Relaxed crystal structures

Li2HfWO6 (R3), relaxed in HSE06:
{"group": "R3", "cell": {"a": 5.158, "c": 13.828}, "sites": [["Li", "3a", 0, 0, 0], ["Li", "3a", 0, 0, 0.5102], ["Hf", "3a", 0, 0, 0.2232], ["W", "3a", 0, 0, 0.7198], ["O", "9b", 0.007, 0.6259, 0.4547], ["O", "9b", 0.0519, 0.3615, 0.294]]}

Li2HfTeO6 (R3), relaxed in HSE06:
{"group": "R3", "cell": {"a": 5.15, "c": 13.814}, "sites": [["Li", "3a", 0, 0, 0], ["Li", "3a", 0, 0, 0.4881], ["Hf", "3a", 0, 0, 0.2154], ["Te", "3a", 0, 0, 0.7114], ["O", "9b", 0.0059, 0.3774, 0.4529], ["O", "9b", 0.0496, 0.6906, 0.2935]]}

KSrBiHfO6 (F-43m), relaxed in HSE06:
{"group": "F-43m", "cell": {"a": 8.251}, "sites": [["K", "4a", 0, 0, 0], ["Sr", "4b", 0.5, 0.5, 0.5], ["Bi", "4c", 0.25, 0.25, 0.25], ["Hf", "4d", 0.75, 0.75, 0.75], ["O", "24g", 0.5002, 0.25, 0.25]]}

NaHoHf2O6 (Imm2), relaxed in HSE06:
{"group": "Imm2", "cell": {"a": 5.749, "b": 7.94, "c": 5.579}, "sites": [["Na", "2a", 0, 0, 0], ["Ho", "2b", 0, 0.5, 0.0514], ["Hf", "4d", 0, 0.2467, 0.5176], ["O", "2a", 0, 0, 0.4143], ["O", "2b", 0, 0.5, 0.6553], ["O", "8e", 0.2325, 0.3158, 0.2463]]}

NaSrHfSbO6 (F-43m), relaxed in HSE06:
{"group": "F-43m", "cell": {"a": 8.03}, "sites": [["Na", "4a", 0, 0, 0], ["Sr", "4b", 0.5, 0.5, 0.5], ["Hf", "4c", 0.25, 0.25, 0.25], ["Sb", "4d", 0.75, 0.75, 0.75], ["O", "24g", 0.5058, 0.25, 0.25]]}

Na2HfTeO6 (R-3), relaxed in HSE06:
{"group": "R-3", "cell": {"a": 5.501, "c": 13.582}, "sites": [["Na", "6c", 0, 0, 0.2515], ["Hf", "3a", 0, 0, 0], ["Te", "3b", 0, 0, 0.5], ["O", "18f", 0.0152, 0.4391, 0.2472]]}
